Relaxed structures from a DFT study of a Si dangling bond (backed by one Ge, one O and one Si) near the interface of HfO2/SiO2 on Si0.5Ge0.5(001) strained to Si

They can include metastable forms and reference structures, such as a clean host or a free molecule. Learned potentials proposed many of the starting structures, and made any amorphous part.

A reaction's end (Ge40H5Hf33O130Si82, net moment 1 μB), relaxed in r2SCAN:
290
Lattice="10.8885 0 0 0 10.8885 0 1.0953 -0.3708 38.3968" pbc="T T T"
O 2.838 2.752 0.004
O 8.302 8.129 0.049
Si 9.455 9.272 0.137
Si 4.028 3.862 0.161
Si 1.964 7.054 0.241
Si 4.027 9.439 0.225
Si 1.588 1.74 0.268
Si 7.206 6.968 0.341
Si 7.479 1.808 0.426
Si 9.111 3.618 0.433
Si 0.194 8.107 1.435
Si 2.824 0.093 1.492
Si 5.638 2.75 1.539
Ge 5.593 8.225 1.525
Si 8.47 0.045 1.568
Si 3.02 5.49 1.576
Ge 0.064 2.797 1.673
Si 8.3 5.412 1.676
Si 4.243 1.384 2.906
Si 9.751 6.793 2.933
Ge 1.529 9.519 2.881
Ge 7.005 9.604 2.937
Ge 1.542 4.2 2.974
Ge 4.309 6.843 3.027
Ge 9.74 1.321 3.107
Ge 6.919 4.092 3.059
Si 5.572 0.028 4.338
Si 2.904 2.748 4.3
Si 2.913 8.228 4.349
Si 8.372 8.172 4.289
Si 8.346 2.738 4.414
Si 0.16 5.494 4.403
Ge 0.245 10.841 4.449
Ge 5.625 5.485 4.494
Ge 1.601 1.416 5.799
Ge 6.964 1.363 5.755
Ge 4.177 4.091 5.795
Si 9.71 4.103 5.783
Ge 1.561 6.852 5.75
Ge 7.055 6.88 5.819
Ge 9.66 9.506 5.785
Si 4.259 9.559 5.769
Si 2.939 0.028 7.186
Si 8.34 0.032 7.165
Ge 5.6 2.736 7.184
Si 11.044 2.739 7.179
Si 2.89 5.508 7.185
Si 8.385 5.456 7.19
Si 5.603 8.205 7.181
Ge 11.063 8.168 7.203
Ge 4.247 1.386 8.637
Si 9.682 1.373 8.559
Ge 1.544 4.121 8.559
Ge 6.985 4.12 8.589
Si 4.26 6.828 8.571
Ge 9.69 6.812 8.638
Ge 1.55 9.573 8.592
Ge 7.005 9.553 8.575
Ge 5.659 0.021 10.038
Si 10.991 0 9.957
Si 8.326 2.707 9.96
Si 2.926 2.827 9.99
Ge 11.074 5.444 10.047
Si 5.589 5.47 9.974
Si 2.927 8.187 9.959
Si 8.356 8.219 10.011
Ge 1.525 1.391 11.236
Si 4.286 4.147 11.428
Ge 9.617 4.072 11.393
Ge 6.961 6.836 11.362
Ge 1.576 6.874 11.412
Ge 4.267 9.513 11.418
Si 9.673 9.559 11.437
Ge 7.015 1.399 11.488
Si 2.907 0.111 12.641
Ge 11.007 2.636 12.714
Si 5.602 2.769 12.85
Si 2.96 5.535 12.8
Si 8.307 5.5 12.774
Si 11.049 8.212 12.797
Si 8.305 -0.051 12.903
Ge 5.637 8.149 12.908
Ge 1.524 4.088 13.99
Ge 1.602 9.639 14.038
Si 4.227 1.347 14.144
Si 9.68 6.844 14.148
Ge 6.962 4.163 14.238
Ge 9.692 1.291 14.272
Ge 7 9.521 14.477
Ge 3.89 6.672 14.743
Si 10.869 5.233 15.336
Si 2.615 2.536 15.364
Si 0.514 0.214 15.52
Si 8.646 3.017 15.473
Si 3.259 8.861 15.544
Si 5.049 10.485 15.51
Si 5.861 5.743 15.657
H 2.925 5.958 15.762
Si 8.25 7.847 15.765
O 1.536 1.429 15.909
O 9.777 4.125 15.928
O 7.031 6.805 16.046
H 0.698 5.877 16.453
O 3.09 3.301 16.719
O 8.038 2.319 16.811
H 5.301 0.083 16.897
O 11.173 10.309 16.939
O 2.49 8.772 17.017
O 5.313 5.242 17.094
O 8.931 8.053 17.254
Si 1.267 9.406 17.887
Si 2.601 3.378 18.263
O 10.037 5.898 18.345
Si 7.876 2.678 18.379
O 1.078 3.976 18.362
O 6.447 3.415 18.545
Si 5.343 4.589 18.549
Si 9.802 7.492 18.519
O 11.234 8.243 18.531
O 9.254 3.442 18.81
O 2.682 1.896 18.884
O 3.811 4.222 18.969
Si 10.521 4.474 18.971
O 1.933 10.269 19.079
O 7.637 1.341 19.221
O 5.939 5.594 19.67
Si 2.074 0.785 19.871
O 9.035 7.753 19.957
O 0.577 1.321 20.239
O 6.722 10.025 20.318
O 10.762 4.697 20.545
Si 7.595 0.495 20.584
O 9.176 0.206 20.871
O 2.954 0.61 21.208
Si 6.425 5.173 21.164
Si 10.434 1.03 21.423
O 7.873 4.515 21.412
Si 9.238 7.988 21.556
Hf 6.042 8.772 21.654
O 5.324 4.134 21.79
O 7.082 1.22 21.93
O 6.429 6.643 21.872
O 10.414 8.94 21.931
O 3.3 5.748 22.006
Hf 9.761 4.46 22.165
O 4.186 8.221 22.216
O 10.069 2.41 22.268
O 9.36 6.57 22.399
O 7.904 8.561 22.398
O 2.874 3.144 22.515
Si 3.926 4.354 22.539
O 1.591 7.682 22.494
O 11.128 0.282 22.683
Si 3.056 7.175 22.711
O 5.444 10.262 22.901
Hf 3.167 1.033 23.126
O 11.334 4.818 23.482
Hf 0.738 9.225 23.464
O 2.633 9.946 23.62
Hf 7.632 6.633 23.677
Hf 6.613 0.856 23.836
O 4.931 1.949 23.901
O 1.629 1.815 24.096
O 3.882 4.59 24.196
O 6.513 5.004 24.157
Hf 10.475 1.536 24.311
O 8.443 1.97 24.33
O 8.903 4.864 24.287
O 3.393 7.2 24.385
O 5.926 7.616 24.378
Hf 1.883 3.83 24.516
Hf 4.484 9.193 24.458
O 11.508 7.822 25.001
Hf 10.474 6.027 25.076
O 8.782 7.453 25.125
O 10.672 10.589 25.068
O 6.26 10.158 25.211
Hf 7.542 3.6 25.345
Hf 5.083 5.923 25.32
O 3.75 0.337 25.389
O 11.029 3.081 25.598
O 1.423 5.478 25.81
O 6.613 1.675 25.862
Hf 4.578 2.199 26.044
O 2.754 3.01 26.242
O 5.628 4.01 26.268
Hf 2.201 7.317 26.347
O 3.758 8.775 26.363
O 6.742 6.273 26.655
O 3.804 6.024 26.844
O 9.829 5.991 26.948
O 8.64 9.766 26.852
Hf 6.858 -0.242 27.076
Hf 8.339 7.586 27.118
Hf 10.559 10.412 27.123
O 1.489 0.773 27.178
O 8.036 3.755 27.236
O 1.322 9.118 27.202
Hf 3.057 10.476 27.235
O 9.956 1.447 27.355
Hf 0.977 2.713 27.494
O 4.727 0.896 27.679
O 6.528 8.821 27.881
Hf 6.548 4.915 28.222
O 1.989 6.905 28.407
O 10.013 7.947 28.35
O 7.299 1.134 28.512
O 10.425 3.909 28.535
Hf 8.913 2.489 28.704
O 2.274 3.794 28.654
O 4.939 3.675 28.79
Hf 3.422 5.469 28.827
O 8.061 6.172 28.88
Hf 9.992 5.85 29.084
O 5.266 6.39 29.178
O 2.807 9.723 29.199
O 10.656 10.333 29.205
Hf 0.873 8.509 29.31
Hf 5.633 1.881 29.53
O 0.96 1.865 29.673
O 7.335 3.465 29.729
Hf 5.801 8.331 29.713
O 5.447 10.49 29.989
O 3.763 1.509 30.222
O 11.105 6.934 30.445
Hf 2.391 2.969 30.53
O 9.312 1.878 30.6
O 2.944 5.113 30.713
O 7.417 8.206 30.69
Hf 3.645 10.366 30.848
Hf 10.934 0.489 30.914
O 9.568 4.667 31.062
O 4.439 8.471 31.213
O 0.95 9.36 31.218
O 5.881 2.508 31.565
Hf 7.96 3.242 31.72
O 1.98 0.857 31.926
O 1.085 3.689 31.976
Si 10.606 4.503 32.28
Si 7.742 8.402 32.26
O 3.529 3.377 32.401
O 7.105 4.927 32.398
O 9.201 7.838 32.529
Hf 11.194 7.867 32.471
O 9.911 0.092 32.604
O 2.423 7.212 32.586
O 7.492 9.949 32.633
Si 4.862 2.601 32.84
Hf 2.542 5.184 32.785
O 7.833 1.702 32.95
O 11.263 5.811 32.95
O 3.244 9.837 33.023
O 6.529 7.588 33.075
Si 8.436 0.243 33.244
O 4.294 1.115 33.209
Si 2.78 0.474 33.315
O 4.753 5.942 33.264
Hf 4.086 7.95 33.281
O 9.785 3.579 33.374
Si 6.403 5.936 33.411
O 5.465 3.323 34.174
O 11.221 8.723 34.261
O 1.951 0.775 34.63
O 2.466 5.197 34.747
O 7.21 5.838 34.827
O 8.285 0.063 34.867
Si 10.003 3.431 35.037
O 3.446 7.613 35.14
O 11.528 2.877 35.382
O 3.506 2.541 35.649
O 8.803 2.511 35.572
O 9.67 4.915 35.569
O 9.284 7.466 35.569
Si 5.133 2.799 35.7
Si 10.781 8.139 35.692
O 6.212 1.567 35.833
Si 1.977 1.953 35.755
Si 8.517 6.054 35.781
Si 2.469 6.452 35.764
Si 7.825 1.242 35.872
O 11.85 6.98 36.053
O 10.836 9.217 36.939
O 5.464 3.796 36.952
O 1.884 1.253 37.214
O 2.889 5.881 37.229
O 7.91 5.957 37.285
O 8.155 0.781 37.375
H 5.727 9.617 37.379
H 10.684 3.663 37.497
O 3.998 7.951 38.205

A reaction's end (Ge40H5Hf33O130Si82, net moment 1 μB), relaxed in r2SCAN:
290
Lattice="10.8885 0 0 0 10.8885 0 1.0953 -0.3708 38.3968" pbc="T T T"
O 2.837 2.747 0.008
O 8.301 8.124 0.054
Si 9.454 9.267 0.143
Si 4.027 3.857 0.167
Si 1.962 7.049 0.245
Si 4.026 9.434 0.234
Si 1.587 1.737 0.273
Si 7.205 6.964 0.348
Si 7.478 1.804 0.431
Si 9.109 3.614 0.441
Si 0.194 8.102 1.442
Si 2.822 0.089 1.5
Si 5.637 2.745 1.546
Ge 5.592 8.22 1.535
Si 8.468 0.04 1.574
Si 3.018 5.485 1.582
Ge 0.063 2.793 1.68
Si 8.298 5.408 1.685
Si 4.242 1.379 2.915
Si 9.75 6.788 2.942
Ge 1.528 9.514 2.89
Ge 7.005 9.599 2.947
Ge 1.541 4.195 2.984
Ge 4.306 6.838 3.035
Ge 9.74 1.316 3.114
Ge 6.917 4.087 3.069
Si 5.572 0.023 4.349
Si 2.904 2.743 4.311
Si 8.373 8.168 4.301
Si 8.345 2.732 4.423
Si 0.158 5.489 4.414
Si 2.91 8.222 4.361
Ge 5.623 5.482 4.502
Ge 0.245 10.836 4.458
Ge 1.602 1.409 5.81
Ge 6.965 1.357 5.767
Ge 4.177 4.089 5.806
Si 9.707 4.096 5.795
Ge 1.557 6.848 5.765
Ge 7.055 6.875 5.83
Ge 9.662 9.502 5.797
Si 4.259 9.552 5.78
Si 2.941 0.022 7.199
Si 8.34 0.024 7.179
Ge 5.605 2.738 7.193
Si 11.044 2.733 7.19
Si 2.886 5.503 7.199
Si 8.382 5.45 7.204
Si 5.603 8.198 7.194
Ge 11.061 8.165 7.222
Ge 4.253 1.386 8.64
Si 9.684 1.367 8.573
Ge 1.538 4.116 8.575
Ge 6.985 4.117 8.612
Si 4.259 6.819 8.584
Ge 7.008 9.543 8.589
Ge 1.556 9.567 8.611
Ge 9.686 6.805 8.654
Ge 5.665 0.029 10.039
Si 10.991 -0.007 9.973
Si 8.337 2.706 9.979
Si 2.928 2.817 9.996
Si 5.579 5.461 9.998
Si 2.935 8.178 9.979
Si 8.344 8.198 10.037
Ge 11.07 5.442 10.067
Ge 1.531 1.387 11.247
Ge 9.616 4.075 11.424
Ge 6.958 6.811 11.397
Ge 1.582 6.861 11.433
Ge 4.289 9.52 11.413
Si 9.675 9.541 11.444
Ge 7.025 1.397 11.498
Si 4.274 4.13 11.452
Si 2.908 0.091 12.641
Ge 11.041 2.661 12.734
Si 2.961 5.529 12.841
Si 8.288 5.469 12.829
Si 11.047 8.192 12.81
Si 8.328 -0.051 12.906
Si 5.603 2.756 12.864
Ge 5.66 8.18 12.915
Ge 1.602 9.621 14.043
Si 4.232 1.321 14.139
Ge 1.545 4.103 14.066
Si 9.682 6.829 14.172
Ge 9.73 1.281 14.251
Ge 6.933 4.122 14.311
Ge 4.198 6.897 14.392
Ge 7.029 9.532 14.477
Si 2.643 2.508 15.377
Si 10.845 5.218 15.387
Si 0.53 0.201 15.524
Si 8.647 2.943 15.482
Si 3.27 8.83 15.525
Si 5.059 10.466 15.505
Si 5.832 5.778 15.66
Si 8.253 7.838 15.77
O 1.556 1.41 15.92
O 9.75 4.085 15.923
O 7.048 6.784 16.077
O 3.137 3.264 16.731
O 8.142 2.175 16.831
H 5.289 0.064 16.896
O 11.194 10.299 16.945
O 2.525 8.777 17.009
O 5.134 5.422 17.085
H 2.046 6.052 17.18
O 8.954 8.049 17.251
H 2.734 6.207 17.417
Si 1.297 9.398 17.885
O 6.497 3.554 18.24
Si 7.874 2.711 18.335
Si 2.633 3.341 18.269
O 10.122 5.886 18.272
O 1.096 3.914 18.365
Si 5.331 4.643 18.476
Si 9.841 7.472 18.493
O 11.266 8.232 18.524
O 9.254 3.459 18.791
O 2.725 1.863 18.895
Si 10.547 4.46 18.946
O 3.847 4.184 18.973
O 1.954 10.25 19.09
O 7.473 1.503 19.305
O 5.957 5.572 19.644
Si 2.1 0.765 19.884
O 9.063 7.698 19.932
O 0.612 1.322 20.249
O 6.708 10.069 20.313
O 10.761 4.713 20.519
Si 7.571 0.544 20.588
O 9.172 0.267 20.755
Si 6.422 5.182 21.148
O 2.973 0.59 21.226
Si 10.422 1.045 21.393
O 7.872 4.531 21.404
Si 9.25 7.979 21.526
Hf 6.041 8.8 21.646
O 5.327 4.144 21.783
O 6.42 6.657 21.847
O 10.42 8.946 21.881
O 7.124 1.204 21.985
O 3.302 5.755 21.994
Hf 9.766 4.47 22.145
O 10.057 2.422 22.244
O 4.186 8.233 22.207
O 9.372 6.577 22.396
O 7.911 8.563 22.357
O 2.887 3.144 22.512
Si 3.93 4.363 22.533
O 1.59 7.689 22.479
O 11.06 0.276 22.672
Si 3.056 7.184 22.697
O 5.437 10.276 22.909
Hf 3.185 1.036 23.138
Hf 0.726 9.229 23.442
O 11.334 4.817 23.468
O 2.616 9.951 23.62
Hf 7.629 6.638 23.654
Hf 6.616 0.851 23.873
O 4.944 1.964 23.919
O 1.617 1.812 24.066
O 6.511 5.015 24.148
O 3.878 4.604 24.188
Hf 10.465 1.538 24.296
O 8.441 1.982 24.343
O 8.9 4.866 24.273
O 3.389 7.21 24.373
O 5.925 7.623 24.362
Hf 1.881 3.828 24.503
Hf 4.476 9.193 24.453
O 11.499 7.827 24.982
Hf 10.468 6.031 25.061
O 8.77 7.455 25.112
O 10.668 10.597 25.064
O 6.252 10.151 25.227
Hf 7.542 3.611 25.34
Hf 5.082 5.931 25.312
O 3.748 0.343 25.381
O 11.032 3.08 25.588
O 1.418 5.482 25.793
O 6.617 1.674 25.883
Hf 4.581 2.205 26.056
O 2.752 3.009 26.228
O 5.627 4.017 26.257
Hf 2.193 7.319 26.335
O 3.752 8.776 26.356
O 6.737 6.276 26.651
O 3.798 6.028 26.834
O 9.826 5.996 26.935
O 8.635 9.77 26.852
Hf 6.851 -0.245 27.092
Hf 8.335 7.588 27.109
Hf 10.555 10.418 27.117
O 1.487 0.775 27.174
O 8.033 3.76 27.233
O 1.315 9.119 27.194
Hf 3.053 10.475 27.229
O 9.956 1.452 27.357
Hf 0.973 2.715 27.485
O 4.725 0.886 27.68
O 6.528 8.814 27.886
Hf 6.545 4.915 28.217
O 10.009 7.947 28.345
O 1.978 6.903 28.396
O 7.301 1.133 28.524
O 10.424 3.914 28.529
O 2.275 3.791 28.645
Hf 8.911 2.495 28.704
O 4.94 3.663 28.773
Hf 3.412 5.472 28.817
O 8.059 6.173 28.873
Hf 9.99 5.855 29.077
O 5.259 6.384 29.174
O 2.803 9.722 29.191
O 10.654 10.334 29.201
Hf 0.868 8.512 29.305
Hf 5.632 1.88 29.534
O 0.958 1.867 29.671
O 7.332 3.47 29.73
Hf 5.798 8.325 29.715
O 5.444 10.484 29.987
O 3.762 1.507 30.222
O 11.101 6.938 30.44
Hf 2.389 2.97 30.526
O 9.313 1.883 30.599
O 2.941 5.113 30.705
O 7.413 8.199 30.694
Hf 3.639 10.362 30.844
Hf 10.932 0.491 30.911
O 9.567 4.67 31.06
O 4.432 8.468 31.212
O 0.951 9.362 31.214
O 5.88 2.511 31.566
Hf 7.96 3.246 31.721
O 1.978 0.859 31.925
O 1.085 3.692 31.973
Si 10.606 4.505 32.278
Si 7.74 8.402 32.264
O 3.529 3.381 32.397
O 7.104 4.929 32.401
O 9.201 7.841 32.53
Hf 11.193 7.871 32.471
O 9.91 0.092 32.601
O 2.421 7.215 32.585
O 7.491 9.951 32.632
Si 4.86 2.604 32.842
Hf 2.542 5.186 32.783
O 7.833 1.704 32.948
O 11.262 5.814 32.946
O 3.244 9.839 33.02
O 6.528 7.59 33.081
Si 8.435 0.245 33.243
O 4.291 1.119 33.211
Si 2.778 0.477 33.314
O 4.751 5.944 33.263
Hf 4.084 7.953 33.283
O 9.786 3.582 33.373
Si 6.401 5.937 33.416
O 5.462 3.325 34.177
O 11.218 8.721 34.262
O 1.95 0.776 34.63
O 2.465 5.197 34.744
O 7.207 5.838 34.831
O 8.285 0.065 34.866
Si 10.004 3.432 35.037
O 3.444 7.613 35.14
O 11.527 2.877 35.384
O 8.803 2.512 35.57
O 9.668 4.915 35.569
O 9.281 7.466 35.572
O 3.505 2.541 35.651
Si 5.132 2.799 35.703
Si 10.779 8.137 35.694
O 6.213 1.567 35.832
Si 1.976 1.952 35.758
Si 8.515 6.053 35.786
Si 2.467 6.45 35.765
Si 7.825 1.243 35.873
O 11.847 6.977 36.052
O 10.836 9.212 36.944
O 5.463 3.792 36.958
O 1.883 1.251 37.216
O 2.888 5.88 37.23
O 7.91 5.955 37.29
O 8.156 0.783 37.376
H 5.727 9.614 37.389
H 10.68 3.659 37.503
O 3.999 7.946 38.212

A reaction's end (Ge40H5Hf33O130Si82, net moment 1 μB), relaxed in r2SCAN:
290
Lattice="10.8885 0 0 0 10.8885 0 1.0953 -0.3708 38.3968" pbc="T T T"
O 2.848 2.73 0.052
O 8.313 8.109 0.09
Si 9.464 9.255 0.125
Si 4.035 3.846 0.157
Si 1.97 7.031 0.219
Si 4.039 9.423 0.22
Si 1.592 1.721 0.269
Si 7.212 6.946 0.337
Si 7.485 1.789 0.411
Si 9.123 3.602 0.43
Si 0.206 8.088 1.431
Si 2.834 0.073 1.497
Si 5.65 2.732 1.541
Ge 5.604 8.209 1.529
Si 8.478 0.027 1.565
Si 3.022 5.471 1.575
Ge 0.069 2.779 1.682
Si 8.308 5.389 1.681
Si 4.256 1.363 2.904
Si 9.764 6.772 2.927
Ge 1.539 9.494 2.877
Ge 7.017 9.585 2.935
Ge 1.552 4.179 2.974
Ge 4.313 6.826 3.018
Ge 9.746 1.3 3.104
Ge 6.928 4.069 3.062
Si 5.584 0.005 4.342
Si 2.915 2.724 4.305
Si 8.384 8.15 4.292
Si 8.356 2.716 4.427
Si 0.166 5.47 4.407
Si 2.92 8.205 4.362
Ge 5.629 5.468 4.495
Ge 0.255 10.818 4.451
Ge 6.978 1.332 5.759
Ge 1.613 1.388 5.799
Ge 4.189 4.071 5.794
Si 9.723 4.078 5.789
Ge 1.57 6.821 5.754
Ge 7.065 6.855 5.818
Si 4.275 9.534 5.771
Ge 9.675 9.481 5.783
Si 2.953 -0.001 7.194
Si 8.354 -0.001 7.181
Ge 5.618 2.719 7.189
Si 11.059 2.711 7.189
Si 8.393 5.429 7.198
Si 2.9 5.479 7.204
Ge 11.074 8.142 7.216
Si 5.617 8.177 7.191
Si 9.699 1.344 8.565
Ge 4.269 1.363 8.627
Ge 1.555 4.088 8.573
Ge 6.999 4.094 8.601
Si 4.279 6.796 8.581
Ge 9.698 6.784 8.642
Ge 1.57 9.54 8.598
Ge 7.022 9.516 8.586
Ge 5.679 0.008 10.043
Si 11.006 -0.037 9.966
Si 8.344 2.677 9.975
Si 2.951 2.79 10.005
Si 5.6 5.435 10
Si 2.949 8.156 9.975
Si 8.359 8.17 10.045
Ge 11.083 5.419 10.066
Ge 1.554 1.345 11.231
Ge 9.622 4.05 11.406
Ge 1.599 6.837 11.421
Ge 6.976 6.779 11.401
Ge 4.305 9.494 11.405
Si 9.691 9.519 11.44
Ge 7.037 1.374 11.5
Si 4.308 4.1 11.455
Si 2.927 0.066 12.66
Ge 11.054 2.619 12.704
Si 2.982 5.499 12.826
Si 11.062 8.164 12.805
Si 8.338 -0.076 12.908
Si 5.632 2.732 12.893
Si 8.298 5.429 12.851
Ge 5.672 8.152 12.921
Ge 1.553 4.06 14.001
Ge 1.626 9.576 14.037
Si 4.25 1.297 14.161
Ge 9.756 1.254 14.231
Si 9.702 6.795 14.162
Ge 6.966 4.083 14.359
Ge 4.211 6.864 14.385
Ge 7.036 9.506 14.473
Si 2.635 2.502 15.371
Si 10.907 5.195 15.358
Si 0.547 0.161 15.518
Si 8.723 2.913 15.523
Si 5.07 10.433 15.528
Si 3.276 8.782 15.551
Si 5.838 5.757 15.693
Si 8.273 7.817 15.765
O 1.561 1.382 15.88
O 9.832 4.064 15.921
O 7.071 6.758 16.044
H 0.79 5.839 16.438
O 3.066 3.305 16.704
O 8.26 2.094 16.846
H 5.327 0.026 16.913
O 11.214 10.252 16.918
O 2.507 8.691 17.006
O 5.107 5.463 17.101
O 8.976 8.071 17.213
O 6.459 3.482 17.943
Si 1.303 9.363 17.899
Si 7.85 2.71 18.308
Si 2.586 3.353 18.266
O 10.061 5.896 18.257
O 1.069 3.971 18.358
Si 5.343 4.562 18.43
Si 9.819 7.478 18.495
O 11.26 8.209 18.522
O 2.638 1.859 18.841
O 9.202 3.506 18.757
O 3.848 4.145 18.934
Si 10.503 4.487 18.959
O 1.958 10.251 19.061
O 7.396 1.619 19.369
O 6.093 5.302 19.629
H 5.506 7.919 19.616
Si 2.04 0.774 19.875
O 9.025 7.731 19.893
O 11.419 1.289 20.197
O 6.607 10.221 20.4
O 10.719 4.732 20.519
Si 7.496 0.646 20.665
O 9.094 0.333 20.779
O 2.891 0.639 21.216
Si 6.419 5.041 21.19
Hf 5.928 8.586 21.258
Si 10.379 1.062 21.398
O 7.864 4.413 21.485
Si 9.179 7.987 21.504
O 5.272 4.063 21.806
O 6.356 6.536 21.823
O 10.34 8.95 21.895
O 7.085 1.339 22.047
O 3.364 5.827 21.985
Hf 9.755 4.485 22.187
O 7.772 8.498 22.209
O 10.075 2.448 22.251
O 4.234 8.334 22.318
O 9.321 6.578 22.354
O 1.626 7.776 22.415
O 2.828 3.199 22.529
Si 3.896 4.396 22.558
O 11.018 0.284 22.664
Si 3.071 7.241 22.708
O 5.025 -0.214 22.999
Hf 3.238 1.03 23.138
Hf 0.692 9.251 23.435
O 11.33 4.859 23.481
Hf 7.574 6.689 23.626
O 2.536 10.006 23.698
Hf 6.477 0.941 23.884
O 4.888 2.174 24.043
O 1.603 1.819 24.099
O 3.826 4.674 24.201
O 6.491 5.048 24.151
Hf 10.455 1.557 24.296
O 8.884 4.895 24.269
O 8.431 2.042 24.377
O 3.356 7.24 24.375
O 5.908 7.633 24.401
Hf 4.493 9.257 24.4
Hf 1.864 3.824 24.507
O 11.476 7.835 24.955
Hf 10.448 6.043 25.07
O 8.745 7.47 25.101
O 6.302 10.153 25.137
O 10.632 10.61 25.065
Hf 7.534 3.643 25.331
Hf 5.063 5.966 25.316
O 3.764 0.415 25.441
O 10.999 3.118 25.597
O 1.39 5.51 25.819
O 6.585 1.682 25.923
Hf 4.556 2.272 26.139
O 2.714 3.057 26.264
O 5.623 4.072 26.277
Hf 2.178 7.352 26.304
O 3.728 8.816 26.316
O 6.717 6.301 26.678
O 3.778 6.064 26.843
O 9.779 6.005 26.94
O 8.615 9.773 26.862
Hf 6.831 -0.221 27.039
Hf 8.307 7.599 27.095
Hf 10.536 10.435 27.103
O 1.463 0.795 27.187
O 8.01 3.762 27.244
O 1.285 9.13 27.186
Hf 3.042 10.495 27.207
O 9.938 1.467 27.358
Hf 0.94 2.736 27.472
O 4.724 0.865 27.73
O 6.478 8.847 27.875
Hf 6.51 4.912 28.209
O 1.952 6.922 28.396
O 9.983 7.945 28.356
O 7.295 1.102 28.53
O 10.392 3.918 28.544
Hf 8.877 2.496 28.693
O 4.913 3.609 28.733
O 2.233 3.815 28.665
Hf 3.367 5.498 28.8
O 8.027 6.165 28.893
Hf 9.954 5.864 29.068
O 5.225 6.379 29.182
O 2.791 9.711 29.18
O 10.633 10.341 29.204
Hf 0.846 8.519 29.288
Hf 5.615 1.839 29.529
O 0.942 1.873 29.698
O 7.294 3.452 29.737
Hf 5.773 8.33 29.696
O 5.418 10.477 30.033
O 3.739 1.496 30.248
Hf 2.384 2.973 30.519
O 11.077 6.945 30.45
O 9.284 1.88 30.606
O 2.947 5.122 30.714
O 7.387 8.21 30.688
Hf 3.596 10.349 30.838
Hf 10.91 0.497 30.901
O 9.537 4.659 31.085
O 4.406 8.45 31.213
O 0.956 9.364 31.209
O 5.864 2.492 31.582
Hf 7.936 3.233 31.704
O 1.959 0.851 31.951
O 1.077 3.702 31.971
Si 10.591 4.501 32.284
Si 7.721 8.412 32.251
O 3.513 3.38 32.412
O 7.097 4.919 32.416
Hf 11.175 7.866 32.436
O 9.182 7.857 32.534
O 9.899 0.085 32.607
O 2.4 7.215 32.594
O 7.468 9.957 32.638
Si 4.843 2.599 32.846
Hf 2.522 5.186 32.761
O 7.83 1.713 32.981
O 11.24 5.814 32.956
O 3.243 9.836 33.041
O 6.519 7.591 33.08
Si 8.425 0.245 33.238
Si 2.769 0.47 33.324
O 4.273 1.131 33.268
O 4.744 5.941 33.273
Hf 4.076 7.949 33.256
O 9.803 3.567 33.398
Si 6.392 5.939 33.409
O 5.45 3.326 34.186
O 11.22 8.705 34.258
O 1.945 0.764 34.654
O 2.451 5.184 34.742
O 7.202 5.842 34.836
O 8.282 0.054 34.871
Si 10.007 3.423 35.043
O 3.445 7.61 35.147
O 11.526 2.871 35.427
O 8.816 2.503 35.609
O 9.665 4.901 35.597
O 9.284 7.456 35.596
O 3.503 2.535 35.698
Si 5.128 2.792 35.696
Si 2.469 6.444 35.741
Si 10.787 8.122 35.678
Si 1.974 1.944 35.763
Si 8.512 6.044 35.775
Si 7.826 1.235 35.863
O 6.214 1.568 35.855
O 11.856 6.976 36.084
O 10.831 9.204 36.941
O 5.461 3.784 36.965
O 1.882 1.238 37.233
O 2.898 5.864 37.218
O 7.906 5.946 37.292
O 8.147 0.76 37.377
H 5.741 9.604 37.379
H 10.716 3.671 37.513
O 4.014 7.931 38.225
